Relaxed structures: I41/amd ThCl4(001) on Pm-3m BaSnO3(100)

1 cell of ThCl4(001) on 4 of BaSnO3(100), with [100] along [010]; the film is strained by −3.0% and −3.0% in the plane and +3.0% along its normal. The learned potential PET-MAD placed the film on the substrate, for up to three pairs of terminations. DFT then relaxed up to 6 Å on each side of the interface, with the rest of the substrate held and the rest of the film rigid, and the same atoms of each slab alone.

The interface (20 Ba, 40 Cl, 60 O, 20 Sn and 10 Th atoms), relaxed in r2SCAN+rVV10:
150
Lattice="8.2465 0 0 0 8.2465 0 0 0 53.76" pbc="T T F"
Sn 2.06 2.06 7.283
O 4.122 2.059 7.265
Sn 6.183 2.06 7.283
O 8.245 2.059 7.265
O 2.064 4.122 7.265
O 6.187 4.122 7.265
Sn 2.06 6.184 7.283
O 4.122 6.182 7.265
Sn 6.183 6.184 7.283
O 8.245 6.182 7.265
O 2.064 8.245 7.265
O 6.187 8.245 7.265
O 2.062 2.061 9.31
O 6.185 2.061 9.31
Ba 4.122 4.12 9.256
Ba 8.245 4.12 9.256
O 2.062 6.184 9.31
O 6.185 6.184 9.31
Ba 4.122 8.243 9.256
Ba 8.245 8.243 9.256
O 0.001 2.061 11.366
Sn 2.062 2.06 11.371
O 4.124 2.061 11.366
Sn 6.186 2.06 11.371
O 2.064 4.122 11.366
O 6.187 4.122 11.366
O 0.001 6.184 11.366
Sn 2.062 6.183 11.371
O 4.124 6.184 11.366
Sn 6.186 6.183 11.371
O 2.064 8.245 11.366
O 6.187 8.245 11.366
Ba 0 0 13.426
Ba 4.123 0 13.426
O 2.062 2.062 13.426
O 6.185 2.062 13.426
Ba 0 4.123 13.426
Ba 4.123 4.123 13.426
O 2.062 6.185 13.426
O 6.185 6.185 13.426
O 2.062 0 15.488
O 6.185 0 15.488
O 0 2.062 15.488
Sn 2.062 2.062 15.488
O 4.123 2.062 15.488
Sn 6.185 2.062 15.488
O 2.062 4.123 15.488
O 6.185 4.123 15.488
O 0 6.185 15.488
Sn 2.062 6.185 15.488
O 4.123 6.185 15.488
Sn 6.185 6.185 15.488
Ba 0 0 17.549
Ba 4.123 0 17.549
O 2.062 2.062 17.549
O 6.185 2.062 17.549
Ba 0 4.123 17.549
Ba 4.123 4.123 17.549
O 2.062 6.185 17.549
O 6.185 6.185 17.549
O 2.062 0 19.611
O 6.185 0 19.611
O 0 2.062 19.611
Sn 2.062 2.062 19.611
O 4.123 2.062 19.611
Sn 6.185 2.062 19.611
O 2.062 4.123 19.611
O 6.185 4.123 19.611
O 0 6.185 19.611
Sn 2.062 6.185 19.611
O 4.123 6.185 19.611
Sn 6.185 6.185 19.611
O 2.064 6.183 21.64
Ba 4.144 0.017 21.668
Ba 8.226 0.019 21.675
O 2.059 2.062 21.69
O 6.186 2.062 21.652
Ba 4.143 4.103 21.675
Ba 8.224 4.105 21.669
O 6.182 6.184 21.691
Sn 2.06 6.184 23.65
O 6.181 0.001 23.667
O 0.001 2.064 23.676
O 4.121 2.057 23.669
Sn 6.184 2.062 23.736
O 6.184 4.122 23.67
Sn 2.062 2.061 23.761
O 2.074 4.178 23.836
O 0.059 6.169 23.827
O 4.061 6.198 23.841
Sn 6.184 6.184 23.765
O 2.047 8.19 23.83
O 2.067 2.058 25.733
O 6.188 6.188 25.725
Ba 8.164 0.009 25.829
Ba 4.119 0.122 25.773
O 6.178 2.062 25.757
Ba 0.007 3.999 25.774
Ba 4.205 4.109 25.836
O 2.029 6.192 26.611
Cl 7.594 5.681 28.334
Cl 4.718 6.626 28.316
Cl 1.42 0.532 28.621
Cl 2.61 3.582 28.595
Th 2.029 6.183 28.713
Cl 6.442 0.537 30.123
Cl 5.824 3.556 30.127
Th 6.152 6.168 30.813
Cl 0.505 6.031 31.328
Cl 3.549 6.339 31.32
Cl 3.521 1.83 31.994
Cl 0.51 2.252 31.992
Th 6.139 2.047 32.579
Cl 6.063 4.646 33.232
Cl 6.23 7.698 33.234
Cl 2.049 4.655 33.941
Cl 1.978 7.673 33.947
Th 2.017 2.042 34.511
Cl 4.632 2.017 35.079
Cl 7.65 2.09 35.086
Cl 4.629 6.152 35.873
Cl 7.648 6.188 35.868
Th 2.014 6.164 36.442
Cl 2.042 0.532 37.007
Cl 1.986 3.546 37.007
Cl 6.172 0.532 37.795
Cl 6.102 3.55 37.801
Th 6.14 6.165 38.366
Cl 0.509 6.14 38.933
Cl 3.527 6.213 38.94
Cl 0.506 2.029 39.727
Cl 3.525 2.065 39.722
Th 6.138 2.041 40.296
Cl 6.166 4.655 40.862
Cl 6.109 7.67 40.861
Cl 2.051 4.64 41.627
Cl 1.976 7.688 41.633
Th 2.017 2.041 42.244
Cl 4.641 1.895 42.819
Cl 7.641 2.193 42.822
Cl 7.703 6.089 43.304
Cl 4.572 6.259 43.303
Th 2.013 6.16 44.128
Cl 1.762 0.522 44.725
Cl 2.269 3.545 44.714
Th 6.134 6.151 45.575
Cl 5.866 3.667 46.124
Cl 6.39 0.369 46.212
Cl 0.446 5.9 46.514
Cl 3.577 6.391 46.521

The strained slab of I41/amd ThCl4(001) alone (40 Cl and 10 Th atoms), relaxed in r2SCAN+rVV10:
50
Lattice="8.2465 0 0 0 8.2465 0 0 0 32" pbc="T T F"
Cl 7.69 5.903 6.877
Cl 4.563 6.404 6.877
Cl 1.722 0.389 7.223
Cl 2.28 3.671 7.259
Th 2.003 6.157 7.805
Cl 6.41 0.527 8.677
Cl 5.847 3.545 8.677
Th 6.126 6.16 9.243
Cl 0.441 5.976 10.084
Cl 3.565 6.357 10.082
Cl 3.507 1.844 10.587
Cl 0.505 2.227 10.587
Th 6.129 2.041 11.153
Cl 6.024 4.643 11.76
Cl 6.229 7.686 11.761
Cl 2.038 4.652 12.54
Cl 1.967 7.67 12.546
Th 2.006 2.039 13.11
Cl 4.621 2.014 13.678
Cl 7.639 2.087 13.684
Cl 4.618 6.149 14.472
Cl 7.637 6.185 14.466
Th 2.003 6.161 15.041
Cl 2.031 0.529 15.606
Cl 1.975 3.543 15.605
Cl 6.161 0.529 16.394
Cl 6.091 3.547 16.4
Th 6.129 6.162 16.964
Cl 0.498 6.137 17.532
Cl 3.516 6.21 17.539
Cl 0.495 2.026 18.326
Cl 3.514 2.062 18.321
Th 6.127 2.038 18.895
Cl 6.155 4.652 19.46
Cl 6.098 7.667 19.46
Cl 2.04 4.637 20.226
Cl 1.965 7.685 20.232
Th 2.006 2.038 20.843
Cl 4.63 1.891 21.418
Cl 7.63 2.191 21.42
Cl 7.692 6.086 21.902
Cl 4.561 6.256 21.902
Th 2.002 6.157 22.727
Cl 1.75 0.519 23.323
Cl 2.258 3.542 23.313
Th 6.123 6.148 24.173
Cl 5.854 3.664 24.723
Cl 6.379 0.366 24.811
Cl 0.434 5.897 25.113
Cl 3.566 6.388 25.12

The interface (20 Ba, 40 Cl, 60 O, 20 Sn and 10 Th atoms), relaxed in r2SCAN+rVV10:
150
Lattice="8.2465 0 0 0 8.2465 0 0 0 53.76" pbc="T T F"
O 2.059 2.06 7.317
O 6.182 2.06 7.317
O 2.059 6.183 7.317
O 6.182 6.183 7.317
Ba 0.001 4.122 7.441
Ba 4.125 4.122 7.441
Ba 0.001 8.245 7.441
Ba 4.125 8.245 7.441
O 0 2.06 9.377
Sn 2.061 2.059 9.356
O 4.123 2.06 9.377
Sn 6.184 2.059 9.356
O 2.062 4.122 9.377
O 6.185 4.122 9.377
O 0 6.183 9.377
Sn 2.061 6.183 9.356
O 4.123 6.183 9.377
Sn 6.184 6.183 9.356
O 2.062 8.245 9.377
O 6.185 8.245 9.377
O 2.061 2.062 11.427
O 6.184 2.062 11.427
O 2.061 6.185 11.427
O 6.184 6.185 11.427
Ba 4.121 4.12 11.456
Ba 8.244 4.12 11.456
Ba 4.121 8.244 11.456
Ba 8.244 8.244 11.456
O 2.062 0 13.49
O 6.185 0 13.49
O 0 2.062 13.49
Sn 2.062 2.062 13.49
O 4.123 2.062 13.49
Sn 6.185 2.062 13.49
O 2.062 4.123 13.49
O 6.185 4.123 13.49
O 0 6.185 13.49
Sn 2.062 6.185 13.49
O 4.123 6.185 13.49
Sn 6.185 6.185 13.49
Ba 0 0 15.551
Ba 4.123 0 15.551
O 2.062 2.062 15.551
O 6.185 2.062 15.551
Ba 0 4.123 15.551
Ba 4.123 4.123 15.551
O 2.062 6.185 15.551
O 6.185 6.185 15.551
O 2.062 0 17.613
O 6.185 0 17.613
O 0 2.062 17.613
Sn 2.062 2.062 17.613
O 4.123 2.062 17.613
Sn 6.185 2.062 17.613
O 2.062 4.123 17.613
O 6.185 4.123 17.613
O 0 6.185 17.613
Sn 2.062 6.185 17.613
O 4.123 6.185 17.613
Sn 6.185 6.185 17.613
Ba 0 0 19.675
Ba 4.123 0 19.675
O 2.062 2.062 19.675
O 6.185 2.062 19.675
Ba 0 4.123 19.675
Ba 4.123 4.123 19.675
O 2.062 6.185 19.675
O 6.185 6.185 19.675
O 6.186 0 21.675
O 0.004 2.057 21.727
Sn 2.06 2.076 21.747
O 4.116 2.055 21.728
Sn 6.184 2.054 21.718
O 2.063 4.123 21.654
O 0.008 6.19 21.728
Sn 2.064 6.171 21.747
O 4.12 6.19 21.727
Sn 6.187 6.192 21.718
O 2.062 0 21.835
O 6.185 4.123 21.754
Ba 8.221 0.003 23.807
O 6.177 1.994 23.761
O 2.05 2.283 23.837
Ba 4.152 4.12 23.794
Ba 8.219 4.126 23.793
O 2.075 5.963 23.838
O 6.197 6.254 23.761
Ba 4.151 8.244 23.807
O 6.184 4.124 25.64
O 2.062 8.246 25.552
O 4.102 2.072 25.733
O 8.238 2.11 25.739
O 4.136 6.14 25.743
O 0.025 6.168 25.741
O 6.189 0.001 25.846
Sn 6.175 2.063 25.788
Sn 6.198 6.185 25.788
Sn 2.046 1.983 25.861
Sn 2.08 6.262 25.863
O 2.08 4.123 26.593
Cl 1.734 1.501 28.428
Cl 4.745 3.601 28.371
Cl 7.678 4.547 28.353
Cl 2.401 6.741 28.431
Th 2.093 4.118 28.809
Cl 6.534 1.482 30.079
Cl 5.982 6.744 30.065
Th 6.223 4.112 30.719
Cl 0.601 3.846 31.292
Cl 3.604 4.454 31.275
Cl 3.618 0.101 31.929
Cl 0.624 8.11 31.937
Th 6.243 8.239 32.517
Cl 6.04 2.596 33.15
Cl 6.401 5.639 33.154
Cl 2.15 2.602 33.892
Cl 2.079 5.62 33.898
Th 2.117 8.235 34.462
Cl 7.75 0.037 35.037
Cl 4.732 8.21 35.03
Cl 4.73 4.099 35.824
Cl 7.749 4.135 35.819
Th 2.115 4.111 36.393
Cl 2.086 1.493 36.958
Cl 2.143 6.725 36.958
Cl 6.273 6.725 37.746
Cl 6.202 1.496 37.752
Th 6.241 4.112 38.317
Cl 0.609 4.087 38.884
Cl 3.627 4.16 38.891
Cl 3.626 0.011 39.673
Cl 0.606 8.222 39.678
Th 6.238 8.234 40.247
Cl 6.266 2.602 40.812
Cl 6.209 5.616 40.812
Cl 2.151 2.587 41.578
Cl 2.076 5.635 41.584
Th 2.117 8.234 42.195
Cl 7.741 0.14 42.773
Cl 4.742 8.088 42.77
Cl 7.803 4.035 43.255
Cl 4.672 4.206 43.254
Th 2.114 4.107 44.079
Cl 2.369 1.491 44.665
Cl 1.862 6.715 44.676
Th 6.235 4.098 45.525
Cl 5.966 1.614 46.075
Cl 6.49 6.562 46.163
Cl 0.546 3.846 46.465
Cl 3.677 4.338 46.472
